Relaxed structures from a DFT study of an O vacancy near the interface of HfO2/SiO2 on Si0.5Ge0.5(001) strained to Si

They can include metastable forms and reference structures, such as a clean host or a free molecule. Learned potentials proposed many of the starting structures, and made any amorphous part.

A periodic cell (Ge40H4Hf33O129Si82, charge +2), relaxed in r2SCAN:
288
Lattice="10.8885 0 0 0 10.8885 0 1.0953 -0.3708 38.3968" pbc="T T T"
O 2.846 2.738 0.053
Si 4.033 3.852 0.142
O 8.316 8.114 0.101
Si 9.464 9.261 0.119
Si 1.588 1.728 0.249
Si 1.972 7.033 0.209
Si 4.043 9.428 0.209
Si 7.216 6.948 0.326
Si 7.485 1.794 0.4
Si 9.126 3.608 0.419
Si 0.208 8.092 1.433
Si 2.834 0.078 1.492
Si 5.648 2.736 1.538
Ge 5.606 8.214 1.529
Si 8.471 0.031 1.567
Si 3.018 5.472 1.578
Ge 0.068 2.783 1.679
Si 8.313 5.392 1.68
Si 4.254 1.368 2.897
Si 9.765 6.777 2.921
Ge 1.537 9.501 2.869
Ge 7.014 9.588 2.935
Ge 1.549 4.18 2.971
Ge 4.309 6.832 3.01
Ge 9.741 1.308 3.1
Ge 6.925 4.076 3.051
Si 5.58 0.011 4.345
Si 2.913 2.724 4.311
Si 8.383 8.151 4.298
Si 8.349 2.727 4.438
Si 0.161 5.472 4.41
Si 2.917 8.213 4.372
Ge 5.627 5.471 4.498
Ge 0.253 10.823 4.456
Ge 6.97 1.338 5.76
Ge 1.609 1.389 5.804
Ge 4.192 4.072 5.792
Si 9.719 4.087 5.795
Ge 1.565 6.822 5.753
Ge 7.062 6.856 5.819
Si 4.272 9.542 5.775
Ge 9.676 9.483 5.783
Si 2.947 0 7.212
Si 8.351 0.007 7.188
Ge 5.609 2.716 7.213
Si 11.054 2.716 7.195
Si 8.388 5.434 7.216
Si 2.902 5.482 7.211
Ge 11.073 8.147 7.234
Si 5.613 8.18 7.197
Si 9.698 1.347 8.571
Ge 1.559 4.088 8.568
Ge 6.994 4.095 8.612
Si 4.275 6.803 8.586
Ge 1.567 9.543 8.618
Ge 7.016 9.523 8.58
Ge 4.256 1.36 8.653
Ge 9.695 6.794 8.657
Si 11 -0.029 9.989
Si 8.341 2.674 9.987
Si 2.923 2.789 10.036
Si 5.591 5.438 10.011
Si 2.948 8.156 9.999
Ge 5.675 -0.008 10.069
Ge 11.104 5.424 10.073
Si 8.354 8.2 10.06
Ge 1.526 1.349 11.279
Ge 9.649 4.044 11.388
Ge 1.603 6.839 11.448
Ge 6.962 6.807 11.386
Ge 4.302 9.479 11.442
Ge 7.041 1.359 11.509
Si 4.288 4.106 11.461
Si 9.685 9.54 11.471
Si 2.924 0.069 12.697
Ge 11.004 2.605 12.78
Si 8.343 5.475 12.785
Si 11.062 8.177 12.825
Si 5.62 2.722 12.869
Si 2.973 5.492 12.868
Si 8.335 -0.064 12.965
Ge 5.658 8.117 12.977
Ge 1.529 4.057 14.028
Ge 1.618 9.579 14.07
Si 4.253 1.31 14.184
Ge 7.011 4.119 14.196
Si 9.703 6.806 14.171
Ge 9.697 1.271 14.365
Ge 4.207 6.815 14.472
Ge 7.026 9.493 14.5
Si 2.63 2.511 15.4
Si 10.895 5.209 15.387
Si 0.547 0.163 15.573
Si 8.626 3.022 15.563
Si 3.268 8.772 15.586
Si 5.063 10.435 15.55
Si 5.924 5.652 15.658
Si 8.268 7.802 15.794
O 1.573 1.378 15.91
O 9.793 4.11 15.962
O 7.063 6.741 16.067
H 0.779 5.857 16.464
O 3.073 3.323 16.718
H 5.325 0.021 16.938
O 7.864 2.47 16.88
O 5.442 4.984 17.033
O 2.513 8.676 17.048
O 11.23 10.25 16.972
O 8.973 8.034 17.246
Si 1.308 9.344 17.946
Si 2.68 3.325 18.303
O 10.085 5.871 18.295
O 1.154 3.964 18.434
Si 7.688 2.938 18.454
Si 5.609 4.333 18.518
Si 9.822 7.45 18.532
O 11.257 8.193 18.559
O 2.687 1.807 18.826
O 9.224 3.48 18.814
O 4.039 3.993 18.944
Si 10.55 4.461 18.993
O 1.978 10.211 19.115
O 7.288 1.646 19.33
O 6.1 5.447 19.591
Si 2.096 0.751 19.892
O 9.013 7.712 19.927
O 0.607 1.304 20.236
O 6.666 10.135 20.297
O 10.766 4.743 20.549
Si 7.505 0.627 20.576
O 9.119 0.381 20.653
O 2.985 0.618 21.217
Si 6.444 5.192 21.162
Si 10.382 1.077 21.366
O 7.877 4.533 21.461
Si 9.231 8.011 21.523
Hf 6.025 8.85 21.641
O 5.32 4.178 21.776
O 6.418 6.693 21.79
O 10.418 8.974 21.816
O 7.106 1.244 22
O 3.293 5.782 21.975
O 10.055 2.456 22.224
Hf 9.769 4.494 22.183
O 4.176 8.262 22.182
O 7.898 8.607 22.348
O 9.362 6.615 22.393
O 2.888 3.168 22.505
Si 3.922 4.395 22.528
O 1.579 7.719 22.451
O 10.975 0.286 22.653
Si 3.045 7.212 22.677
O 5.409 10.318 22.906
Hf 3.19 1.064 23.142
Hf 0.708 9.251 23.414
O 11.34 4.858 23.473
Hf 7.618 6.676 23.644
O 2.59 9.982 23.599
Hf 6.605 0.876 23.888
O 4.94 2.001 23.931
O 1.597 1.829 24.032
O 6.507 5.052 24.133
O 3.866 4.641 24.179
Hf 10.45 1.553 24.286
O 8.43 2.011 24.335
O 8.899 4.891 24.269
O 5.911 7.653 24.333
O 3.375 7.242 24.354
Hf 4.455 9.221 24.443
Hf 1.875 3.846 24.499
O 11.491 7.849 24.959
Hf 10.461 6.058 25.063
O 8.756 7.475 25.106
O 10.664 10.615 25.053
O 6.236 10.168 25.223
Hf 7.533 3.639 25.329
Hf 5.073 5.961 25.298
O 3.734 0.367 25.365
O 11.027 3.099 25.575
O 1.409 5.502 25.797
O 6.613 1.692 25.889
Hf 4.578 2.23 26.065
O 2.743 3.025 26.215
O 5.618 4.044 26.237
Hf 2.181 7.341 26.32
O 3.742 8.796 26.343
O 6.725 6.295 26.641
O 3.789 6.053 26.822
O 8.625 9.786 26.843
O 9.813 6.014 26.933
Hf 6.838 -0.235 27.089
Hf 8.321 7.607 27.105
Hf 10.544 10.438 27.102
O 1.477 0.795 27.168
O 8.022 3.776 27.225
O 1.3 9.134 27.182
Hf 3.04 10.494 27.216
O 9.947 1.473 27.345
Hf 0.957 2.734 27.469
O 4.716 0.89 27.674
O 6.526 8.818 27.881
Hf 6.53 4.929 28.203
O 9.993 7.959 28.347
O 1.962 6.918 28.386
O 7.293 1.139 28.521
O 10.412 3.928 28.526
O 2.266 3.802 28.635
Hf 8.897 2.509 28.691
O 4.93 3.656 28.743
Hf 3.392 5.49 28.796
O 8.042 6.184 28.868
Hf 9.974 5.87 29.067
O 5.243 6.389 29.166
O 2.79 9.73 29.175
O 10.645 10.349 29.191
Hf 0.855 8.527 29.29
Hf 5.623 1.887 29.518
O 0.948 1.88 29.67
O 7.316 3.48 29.723
Hf 5.794 8.326 29.706
O 5.43 10.477 29.972
O 3.757 1.511 30.223
O 11.088 6.952 30.441
Hf 2.385 2.977 30.51
O 9.297 1.892 30.593
O 2.936 5.125 30.694
O 7.407 8.203 30.694
Hf 3.627 10.363 30.825
Hf 10.922 0.503 30.896
O 9.554 4.673 31.064
O 4.425 8.467 31.208
O 0.95 9.373 31.203
O 5.878 2.508 31.561
Hf 7.951 3.249 31.702
O 1.972 0.867 31.925
O 1.084 3.704 31.964
Si 10.602 4.512 32.271
Si 7.732 8.416 32.259
O 3.527 3.392 32.389
O 7.103 4.932 32.405
Hf 11.183 7.876 32.44
O 9.193 7.861 32.544
O 9.906 0.098 32.595
O 2.414 7.224 32.583
O 7.477 9.966 32.626
Si 4.854 2.61 32.828
Hf 2.535 5.196 32.755
O 11.254 5.823 32.943
O 7.834 1.723 32.967
O 3.247 9.848 33.019
O 6.523 7.601 33.083
Si 8.431 0.255 33.227
O 4.284 1.138 33.235
Si 2.776 0.483 33.303
O 4.747 5.951 33.261
Hf 4.083 7.962 33.26
O 9.799 3.582 33.379
Si 6.396 5.948 33.404
O 5.457 3.332 34.171
O 11.232 8.713 34.258
O 1.951 0.779 34.63
O 2.453 5.192 34.733
O 7.205 5.846 34.83
O 8.289 0.064 34.86
Si 10.008 3.433 35.027
O 3.448 7.617 35.143
O 11.528 2.881 35.409
O 8.819 2.514 35.597
O 9.671 4.911 35.584
O 9.287 7.465 35.595
Si 1.977 1.956 35.743
O 3.508 2.542 35.684
Si 5.133 2.799 35.681
Si 2.47 6.45 35.735
Si 10.791 8.128 35.675
O 6.218 1.577 35.844
Si 8.517 6.051 35.764
Si 7.83 1.245 35.85
O 11.86 6.984 36.085
O 10.832 9.211 36.94
O 5.461 3.79 36.955
O 1.882 1.251 37.216
O 2.901 5.866 37.212
O 7.914 5.95 37.285
O 8.15 0.77 37.367
H 5.742 9.608 37.367
H 10.722 3.683 37.505
O 4.019 7.931 38.228

A periodic cell (Ge40H4Hf33O129Si82, charge +1, net moment 1 μB), relaxed in r2SCAN:
288
Lattice="10.8885 0 0 0 10.8885 0 1.0953 -0.3708 38.3968" pbc="T T T"
O 2.906 2.692 0.001
O 8.37 8.062 0.055
Si 4.079 3.819 0.176
Si 9.498 9.231 0.16
Si 1.643 1.697 0.269
Si 7.253 6.921 0.349
Si 2.011 7.019 0.254
Si 4.093 9.389 0.265
Si 7.523 1.764 0.439
Si 9.164 3.563 0.459
Si 2.875 0.042 1.516
Si 0.246 8.063 1.46
Si 8.505 -0.009 1.589
Si 5.689 2.698 1.566
Si 3.059 5.437 1.589
Ge 5.652 8.165 1.565
Ge 0.122 2.736 1.695
Si 8.346 5.357 1.693
Si 4.303 1.32 2.938
Ge 1.596 9.455 2.915
Ge 1.603 4.131 3.005
Si 9.809 6.728 2.957
Ge 7.067 9.536 2.979
Ge 9.801 1.251 3.127
Ge 6.985 4.023 3.095
Ge 4.365 6.768 3.054
Si 2.967 2.678 4.339
Si 8.437 8.1 4.329
Si 0.219 5.422 4.436
Si 2.975 8.151 4.391
Si 5.633 10.843 4.38
Si 8.415 2.661 4.454
Ge 5.683 5.41 4.527
Ge 0.304 10.77 4.479
Ge 1.669 1.332 5.838
Ge 7.041 1.272 5.803
Ge 4.25 4.009 5.84
Si 9.785 4.02 5.831
Ge 1.628 6.764 5.8
Ge 9.734 9.424 5.826
Si 4.331 9.472 5.817
Ge 7.122 6.796 5.86
Si 3.008 -0.06 7.232
Si 8.415 -0.07 7.223
Si 0.235 2.649 7.234
Ge 5.678 2.651 7.227
Si 2.963 5.416 7.242
Si 8.454 5.369 7.236
Si 5.676 8.111 7.238
Ge 0.24 8.083 7.254
Si 9.761 1.276 8.614
Ge 1.64 4.013 8.63
Ge 7.065 4.025 8.645
Si 4.34 6.724 8.638
Ge 7.097 9.431 8.646
Ge 1.63 9.473 8.645
Ge 4.337 1.288 8.679
Ge 9.763 6.717 8.695
Si 8.406 2.609 10.018
Si 3.003 8.084 10.022
Si 11.071 10.785 10.014
Ge 5.746 -0.077 10.08
Si 3.042 2.716 10.068
Ge 11.156 5.347 10.095
Si 5.669 5.355 10.053
Si 8.421 8.076 10.117
Ge 1.632 1.271 11.29
Ge 9.7 3.98 11.445
Ge 7.094 1.299 11.544
Si 4.414 4.019 11.543
Ge 1.665 6.749 11.479
Ge 7.043 6.657 11.501
Ge 4.375 9.408 11.454
Si 9.761 9.444 11.496
Si 3.017 -0.014 12.696
Ge 11.137 2.576 12.733
Si 8.388 5.29 12.94
Si 3.069 5.421 12.884
Si 11.12 8.074 12.857
Si 8.389 10.743 12.942
Si 5.746 2.639 13.006
Ge 5.704 8.04 12.976
Ge 1.635 3.997 14.072
Ge 1.742 9.456 14.064
Si 4.307 1.223 14.236
Ge 9.845 1.182 14.237
Si 9.735 6.721 14.233
Ge 4.298 6.723 14.506
Ge 7.064 9.43 14.486
Ge 7.167 3.884 14.555
Si 0.623 0.068 15.446
Si 2.681 2.411 15.445
Si 11.023 5.192 15.411
Si 3.352 8.686 15.622
Si 5.122 10.343 15.58
Si 9.074 2.75 15.796
Si 5.964 5.567 15.754
Si 8.247 7.76 15.778
O 1.613 1.275 15.955
O 10.069 4.013 16.11
O 7.084 6.681 16.184
H 0.893 5.931 16.444
O 3.079 3.184 16.836
O 11.154 10.157 16.841
H 5.394 -0.079 16.973
O 2.545 8.7 17.1
O 9.215 1.82 17.215
O 5.305 5.047 17.153
O 8.905 8.149 17.245
Si 1.245 9.335 17.843
Si 2.528 3.467 18.324
O 9.928 5.956 18.304
O 1.297 4.511 18.393
Si 5.349 4.124 18.481
Si 9.746 7.554 18.493
O 11.228 8.201 18.544
Si 9.352 1.996 18.805
O 1.957 2.093 18.949
O 1.733 10.352 19.017
O 9.811 3.477 19.104
O 3.83 4.025 19.118
Si 10.755 4.809 19.089
O 7.958 1.528 19.435
O 6.312 4.881 19.556
Si 1.499 0.835 19.805
O 10.602 1.064 19.927
O 8.985 7.839 19.92
O 6.52 10.21 20.211
O 10.912 5.207 20.625
Si 7.292 0.679 20.669
Si 6.404 5.08 21.153
O 2.13 0.816 21.261
O 8.636 0.267 21.517
Si 9.232 8.095 21.508
Hf 5.969 8.774 21.477
Si 10.017 1.084 21.616
O 6.246 6.656 21.567
O 6.502 1.564 21.741
O 5.234 4.171 21.833
O 7.854 4.73 21.756
O 10.361 9.14 21.811
O 9.97 2.653 21.919
O 3.225 5.81 21.983
Hf 9.857 4.624 22.165
O 4.107 8.304 22.165
O 7.806 8.532 22.258
O 9.438 6.739 22.42
O 1.507 7.778 22.438
O 2.744 3.244 22.552
Si 3.835 4.425 22.558
Si 2.964 7.246 22.657
O 5.548 10.218 22.793
O 10.817 0.461 22.851
Hf 2.862 1.173 23.144
Hf 11.533 9.319 23.428
O 11.333 4.954 23.519
Hf 7.59 6.62 23.496
O 2.544 10.04 23.505
Hf 6.494 0.96 23.684
O 4.754 1.94 23.828
O 6.465 5.053 24.128
O 1.398 1.956 24.158
O 8.43 1.996 24.194
O 3.821 4.654 24.213
O 8.9 4.911 24.255
O 3.323 7.271 24.322
O 5.882 7.639 24.252
Hf 4.433 9.221 24.302
Hf 1.806 3.95 24.601
Hf 10.353 1.537 24.765
O 11.448 7.885 24.94
Hf 10.404 6.117 25.093
O 8.658 7.425 25.053
O 6.011 10.306 25.144
O 10.724 10.5 25.139
O 3.456 0.534 25.336
Hf 7.499 3.663 25.273
Hf 5.059 6.002 25.297
O 6.547 1.782 25.692
O 10.971 3.276 25.735
O 1.377 5.593 25.845
Hf 4.511 2.259 25.956
O 3.701 8.912 26.228
O 2.714 3.103 26.28
O 5.587 4.082 26.254
Hf 2.177 7.425 26.304
O 6.671 6.342 26.639
O 8.455 9.82 26.618
O 3.776 6.142 26.816
Hf 6.7 -0.206 26.987
O 9.737 1.406 27.014
O 9.815 6.123 26.996
Hf 8.248 7.671 27.048
Hf 10.389 10.279 27.147
Hf 2.932 10.585 27.143
O 1.327 0.852 27.175
O 8.005 3.813 27.164
O 1.302 9.185 27.159
O 4.683 0.948 27.571
Hf 1.002 2.799 27.565
O 6.466 8.872 27.836
O 9.951 8.332 28.116
Hf 6.506 4.958 28.183
O 7.216 1.156 28.411
O 2.001 7.047 28.397
O 10.34 3.887 28.51
Hf 8.839 2.44 28.564
O 2.246 3.943 28.66
O 4.912 3.743 28.797
Hf 3.403 5.612 28.818
O 8.024 6.262 28.849
Hf 9.911 5.803 29.072
O 2.744 9.831 29.15
O 5.262 6.458 29.156
O 10.643 10.498 29.191
Hf 0.836 8.606 29.259
Hf 5.596 1.929 29.492
O 7.351 3.491 29.64
O 0.981 1.984 29.658
Hf 5.794 8.401 29.699
O 5.413 10.552 29.932
O 3.742 1.571 30.172
O 10.968 7.03 30.295
O 9.285 1.903 30.486
Hf 2.429 3.078 30.52
O 2.944 5.216 30.703
O 7.422 8.291 30.661
Hf 3.605 10.418 30.801
Hf 10.939 0.594 30.897
O 9.59 4.683 31.042
O 4.413 8.529 31.168
O 0.935 9.412 31.174
O 5.892 2.55 31.518
Hf 7.967 3.279 31.65
O 1.995 0.91 31.902
O 1.116 3.74 31.974
Si 7.746 8.464 32.235
Si 10.627 4.542 32.273
O 3.576 3.457 32.361
O 7.109 4.961 32.355
O 9.206 7.899 32.502
Hf 11.191 7.945 32.467
O 9.922 0.16 32.571
O 2.425 7.282 32.576
O 7.498 10.01 32.613
Si 4.892 2.655 32.819
Hf 2.574 5.254 32.781
O 7.859 1.764 32.901
O 11.273 5.886 32.876
O 6.539 7.632 33.038
O 3.253 9.891 32.993
Si 8.448 0.303 33.219
O 4.307 1.175 33.173
O 4.765 5.995 33.238
Si 2.798 0.53 33.292
Hf 4.095 8.012 33.272
O 9.827 3.62 33.371
Si 6.421 5.976 33.381
O 5.49 3.356 34.164
O 11.213 8.762 34.255
O 1.974 0.818 34.611
O 2.474 5.237 34.73
O 8.315 0.114 34.837
O 7.24 5.873 34.791
Si 10.04 3.461 35.04
O 3.468 7.644 35.123
O 11.562 2.904 35.391
O 8.835 2.542 35.565
O 3.538 2.57 35.641
O 9.701 4.947 35.561
O 9.296 7.491 35.561
Si 5.166 2.819 35.697
Si 10.79 8.163 35.696
O 6.249 1.587 35.811
Si 2.011 1.975 35.761
Si 8.534 6.074 35.774
Si 2.492 6.483 35.762
Si 7.862 1.27 35.872
O 11.872 7.011 36.028
O 5.502 3.789 36.968
O 10.856 9.215 36.961
O 1.934 1.25 37.207
O 2.911 5.892 37.216
O 7.93 5.956 37.276
O 8.197 0.786 37.364
H 5.807 9.568 37.424
H 10.724 3.606 37.517
O 4.07 7.901 38.229

A periodic cell (Ge40H4Hf33O129Si82, charge +1, net moment 1 μB), relaxed in r2SCAN:
288
Lattice="10.8885 0 0 0 10.8885 0 1.0953 -0.3708 38.3968" pbc="T T T"
O 2.798 2.787 0.044
O 8.259 8.169 0.075
Si 9.436 9.288 0.12
Si 4.006 3.877 0.154
Si 1.941 7.067 0.226
Si 3.99 9.471 0.238
Si 1.558 1.759 0.269
Si 7.182 6.985 0.328
Si 7.457 1.826 0.421
Si 9.082 3.648 0.441
Si 0.163 8.122 1.442
Si 2.788 0.122 1.52
Si 5.609 2.766 1.549
Ge 5.561 8.246 1.531
Si 8.445 0.066 1.577
Si 2.991 5.511 1.586
Ge 10.917 2.82 1.686
Si 8.266 5.439 1.695
Si 4.202 1.42 2.927
Si 9.709 6.829 2.948
Ge 1.477 9.55 2.894
Ge 6.963 9.636 2.945
Ge 1.5 4.233 2.985
Ge 4.26 6.883 3.037
Ge 9.69 1.361 3.125
Ge 6.869 4.128 3.07
Si 2.857 2.785 4.331
Si 8.325 8.21 4.317
Si 5.528 0.063 4.364
Si 10.998 5.529 4.428
Si 2.861 8.268 4.386
Ge 0.196 -0.01 4.479
Si 8.292 2.784 4.453
Ge 5.572 5.524 4.519
Ge 6.901 1.409 5.788
Ge 1.545 1.459 5.832
Ge 4.121 4.141 5.824
Si 9.652 4.156 5.821
Ge 1.498 6.895 5.783
Ge 6.997 6.924 5.848
Si 4.205 9.608 5.801
Ge 9.605 9.552 5.815
Si 2.881 0.075 7.238
Si 8.281 0.082 7.21
Ge 5.535 2.788 7.24
Si 10.984 2.788 7.221
Si 8.322 5.511 7.244
Si 2.827 5.554 7.233
Si 5.545 8.253 7.222
Ge 11.002 8.22 7.261
Si 9.617 1.43 8.603
Ge 1.469 4.177 8.607
Ge 6.92 4.174 8.645
Si 4.194 6.882 8.611
Ge 6.936 9.614 8.614
Ge 4.167 1.45 8.696
Ge 9.614 6.882 8.701
Ge 1.485 9.632 8.652
Si 10.917 0.068 10.025
Si 8.267 2.761 10.025
Si 5.508 5.522 10.032
Si 2.865 8.238 10.019
Ge 5.601 0.095 10.096
Si 2.823 2.879 10.075
Ge 11.002 5.502 10.116
Si 8.275 8.302 10.094
Ge 1.396 1.472 11.349
Ge 6.876 6.899 11.408
Ge 9.544 4.131 11.465
Si 4.198 4.199 11.491
Ge 1.505 6.932 11.475
Ge 4.207 9.59 11.45
Si 9.591 9.662 11.522
Ge 6.962 1.462 11.562
Si 2.825 0.17 12.694
Si 8.213 5.562 12.833
Si 10.965 8.282 12.843
Ge 10.876 2.713 12.895
Si 5.53 2.829 12.91
Si 2.872 5.581 12.886
Ge 5.581 8.243 12.959
Si 8.26 0.074 13.051
Ge 1.459 4.154 14.116
Ge 1.489 9.725 14.082
Si 4.164 1.39 14.185
Si 9.601 6.9 14.179
Ge 6.846 4.258 14.302
Ge 4.112 6.962 14.422
Ge 6.941 9.581 14.534
Ge 9.521 1.445 14.563
Si 2.589 2.583 15.444
Si 10.814 5.351 15.421
Si 3.167 8.883 15.539
Si 11.332 0.3 15.612
Si 4.966 10.521 15.555
Si 5.74 5.84 15.72
Si 8.441 3.28 15.766
Si 8.182 7.875 15.817
O 1.514 1.473 15.987
O 9.692 4.303 16.054
O 6.959 6.844 16.155
H 0.686 6.066 16.468
O 3.125 3.332 16.775
H 5.193 0.112 16.948
O 2.433 8.712 17.013
O 11.157 10.335 16.992
O 5.065 5.343 17.109
O 7.623 3.091 17.172
O 8.96 8.081 17.252
Si 1.288 9.451 17.919
O 0.979 3.918 18.231
Si 2.551 3.486 18.286
O 10.077 5.94 18.363
Si 9.831 7.533 18.526
Si 4.538 5.815 18.603
O 11.247 8.317 18.602
Si 7.784 3.179 18.795
O 2.813 2.08 19.023
Si 10.595 4.542 19.026
O 3.417 4.677 18.973
O 2.069 10.383 18.976
O 9.358 3.475 19.056
O 7.328 1.753 19.396
O 6.864 4.38 19.466
Si 2.199 0.85 19.877
O 9.024 7.763 19.927
O 0.686 1.324 20.226
O 6.775 10.122 20.265
O 9.191 0.404 20.643
Si 7.57 0.638 20.561
O 10.988 4.812 20.553
Si 6.664 4.858 21.042
O 3.068 0.561 21.193
Si 10.481 1.051 21.358
O 6.535 6.457 21.412
Si 9.286 7.948 21.521
Hf 6.103 8.691 21.463
O 5.368 4.056 21.633
O 8.009 4.42 21.807
O 3.353 5.679 21.941
O 10.416 8.953 21.885
O 7.165 1.213 21.999
O 4.281 8.136 22.145
O 10.188 2.418 22.247
Hf 9.997 4.449 22.182
O 9.496 6.538 22.341
O 7.893 8.416 22.309
O 1.663 7.67 22.382
O 2.962 3.079 22.473
Si 4.01 4.294 22.461
O 11.108 0.243 22.623
Si 3.112 7.113 22.629
O 5.592 10.13 22.831
Hf 3.258 0.991 23.125
Hf 0.809 9.185 23.396
O 11.494 4.835 23.479
Hf 7.695 6.448 23.493
O 2.714 9.89 23.555
Hf 6.688 0.74 23.852
O 5.03 1.873 23.883
O 1.697 1.772 24.046
O 3.983 4.527 24.124
O 6.596 4.884 24.122
O 5.991 7.451 24.206
Hf 10.551 1.474 24.286
O 8.527 1.854 24.329
O 9.036 4.757 24.268
O 3.437 7.131 24.304
Hf 4.579 9.068 24.343
Hf 1.989 3.777 24.514
O 11.566 7.772 24.923
O 8.765 7.302 25.021
O 10.779 10.528 25.031
Hf 10.53 5.984 25.057
O 6.271 10.039 25.209
O 3.774 0.326 25.344
Hf 7.64 3.507 25.298
Hf 5.166 5.841 25.272
O 11.114 3.031 25.565
O 1.481 5.428 25.814
O 6.689 1.576 25.853
Hf 4.657 2.13 26.035
O 2.838 2.966 26.223
O 5.712 3.94 26.229
Hf 2.27 7.267 26.293
O 3.818 8.721 26.262
O 6.767 6.23 26.629
O 3.872 5.97 26.792
O 8.693 9.697 26.773
O 9.873 5.954 26.917
Hf 8.377 7.515 27.041
O 1.377 9.062 27.148
Hf 10.61 10.354 27.087
Hf 6.912 10.575 27.06
O 1.543 0.724 27.156
O 8.095 3.696 27.2
Hf 3.11 10.414 27.158
O 10.006 1.393 27.317
Hf 1.031 2.663 27.47
O 4.786 0.813 27.65
O 6.593 8.757 27.871
Hf 6.594 4.85 28.177
O 10.065 7.906 28.302
O 2.055 6.867 28.366
O 7.354 1.064 28.501
O 10.47 3.864 28.508
O 2.324 3.745 28.629
Hf 8.963 2.434 28.673
O 4.993 3.599 28.741
Hf 3.468 5.425 28.784
O 8.104 6.123 28.835
Hf 10.032 5.813 29.05
O 2.863 9.667 29.142
O 5.312 6.328 29.153
O 10.71 10.29 29.17
Hf 0.926 8.464 29.265
Hf 5.68 1.815 29.511
O 1.004 1.824 29.652
O 7.382 3.411 29.7
Hf 5.846 8.271 29.691
O 5.484 10.437 29.972
O 3.807 1.462 30.205
O 11.146 6.904 30.414
Hf 2.435 2.929 30.508
O 9.359 1.835 30.578
O 2.988 5.078 30.68
O 7.458 8.164 30.68
Hf 3.668 10.313 30.803
Hf 10.976 0.448 30.884
O 9.607 4.631 31.041
O 4.474 8.424 31.191
O 1.017 9.325 31.18
O 5.923 2.469 31.551
Hf 8.002 3.208 31.687
O 2.019 0.831 31.91
O 1.129 3.663 31.954
Si 7.784 8.369 32.247
Si 10.649 4.477 32.257
O 3.572 3.351 32.379
O 7.144 4.887 32.389
Hf 11.237 7.842 32.435
O 9.245 7.806 32.514
O 9.957 0.05 32.585
O 2.461 7.188 32.568
O 7.537 9.915 32.633
Si 4.903 2.575 32.824
Hf 2.586 5.159 32.754
O 7.888 1.676 32.935
O 11.304 5.789 32.923
O 3.29 9.814 33.002
O 6.571 7.555 33.062
Si 8.485 0.214 33.229
O 4.33 1.102 33.227
O 4.788 5.913 33.245
Si 2.822 0.451 33.295
Hf 4.128 7.928 33.252
O 9.831 3.563 33.364
Si 6.437 5.903 33.392
O 5.489 3.309 34.166
O 11.252 8.696 34.24
O 1.987 0.755 34.615
O 2.493 5.183 34.729
O 7.237 5.809 34.818
O 8.325 0.053 34.861
Si 10.034 3.42 35.02
O 3.484 7.598 35.124
O 11.552 2.861 35.388
O 8.833 2.505 35.568
O 9.697 4.9 35.57
O 9.308 7.45 35.569
Si 1.998 1.932 35.737
O 3.529 2.519 35.663
Si 5.153 2.785 35.685
Si 2.498 6.443 35.735
Si 10.807 8.123 35.669
O 6.24 1.561 35.83
Si 8.541 6.037 35.766
Si 7.854 1.236 35.852
O 11.883 6.978 36.054
O 10.838 9.203 36.929
O 5.464 3.778 36.955
O 1.885 1.246 37.211
O 2.913 5.887 37.221
O 7.926 5.957 37.278
O 8.165 0.79 37.373
H 5.685 9.663 37.397
H 10.664 3.705 37.513
O 3.958 7.987 38.23
